Relaxed structures: Ca4N2HI

In Ca4N2HI, every N atom was replaced by P or As. Each began in the structure of Ca4N2HI, and the atoms and the lattice relaxed within its symmetry.

Ca4N2HI (R-3m), relaxed in MS-B86bl (VASP):
{"group": "R-3m", "cell": {"a": 3.747, "c": 39.847}, "sites": [["Ca", "6c", 0, 0, 0.1037], ["Ca", "6c", 0, 0, 0.3754], ["H", "3a", 0, 0, 0], ["I", "3b", 0, 0, 0.5], ["N", "6c", 0, 0, 0.2604]]}

Ca4N2HI (R-3m), relaxed in PBEsol+D3 (SIESTA):
{"group": "R-3m", "cell": {"a": 3.636, "c": 38.406}, "sites": [["Ca", "6c", 0, 0, 0.1039], ["Ca", "6c", 0, 0, 0.3744], ["H", "3a", 0, 0, 0], ["I", "3b", 0, 0, 0.5], ["N", "6c", 0, 0, 0.2608]]}

Ca4P2HI (R-3m), unstable to distortion according to a learned potential, relaxed in PBEsol (our DFT code):
{"group": "R-3m", "cell": {"a": 4.2, "c": 38.594}, "sites": [["Ca", "6c", 0, 0, 0.1077], ["Ca", "6c", 0, 0, 0.3683], ["H", "3a", 0, 0, 0], ["I", "3b", 0, 0, 0.5], ["P", "6c", 0, 0, 0.2622]]}

Ca4P2HI (R-3m), unstable to distortion according to a learned potential, relaxed in r2SCAN+SOC (our DFT code):
{"group": "R-3m", "cell": {"a": 4.244, "c": 39.502}, "sites": [["Ca", "6c", 0, 0, 0.1078], ["Ca", "6c", 0, 0, 0.3696], ["H", "3a", 0, 0, 0], ["I", "3b", 0, 0, 0.5], ["P", "6c", 0, 0, 0.2615]]}

Ca4P2HI (R-3m), unstable to distortion according to a learned potential, relaxed in MS-B86bl (VASP):
{"group": "R-3m", "cell": {"a": 4.298, "c": 40.466}, "sites": [["Ca", "6c", 0, 0, 0.1075], ["Ca", "6c", 0, 0, 0.3704], ["H", "3a", 0, 0, 0], ["I", "3b", 0, 0, 0.5], ["P", "6c", 0, 0, 0.2611]]}

Ca4As2HI (R-3m), unstable to distortion according to a learned potential, relaxed in PBEsol (our DFT code):
{"group": "R-3m", "cell": {"a": 4.314, "c": 37.991}, "sites": [["As", "6c", 0, 0, 0.2635], ["Ca", "6c", 0, 0, 0.1077], ["Ca", "6c", 0, 0, 0.366], ["H", "3a", 0, 0, 0], ["I", "3b", 0, 0, 0.5]]}

Ca4As2HI (R-3m), unstable to distortion according to a learned potential, relaxed in r2SCAN+SOC (our DFT code):
{"group": "R-3m", "cell": {"a": 4.348, "c": 39.092}, "sites": [["As", "6c", 0, 0, 0.2625], ["Ca", "6c", 0, 0, 0.1079], ["Ca", "6c", 0, 0, 0.3676], ["H", "3a", 0, 0, 0], ["I", "3b", 0, 0, 0.5]]}

Ca4As2HI (R-3m), unstable to distortion according to a learned potential, relaxed in MS-B86bl (VASP):
{"group": "R-3m", "cell": {"a": 4.407, "c": 40.018}, "sites": [["As", "6c", 0, 0, 0.2622], ["Ca", "6c", 0, 0, 0.1077], ["Ca", "6c", 0, 0, 0.3683], ["H", "3a", 0, 0, 0], ["I", "3b", 0, 0, 0.5]]}

Ca4As2HI (R-3m), unstable to distortion according to a learned potential, relaxed in PBEsol+D3 (SIESTA):
{"group": "R-3m", "cell": {"a": 4.318, "c": 36.63}, "sites": [["As", "6c", 0, 0, 0.2641], ["Ca", "6c", 0, 0, 0.1077], ["Ca", "6c", 0, 0, 0.3645], ["H", "3a", 0, 0, 0], ["I", "3b", 0, 0, 0.5]]}
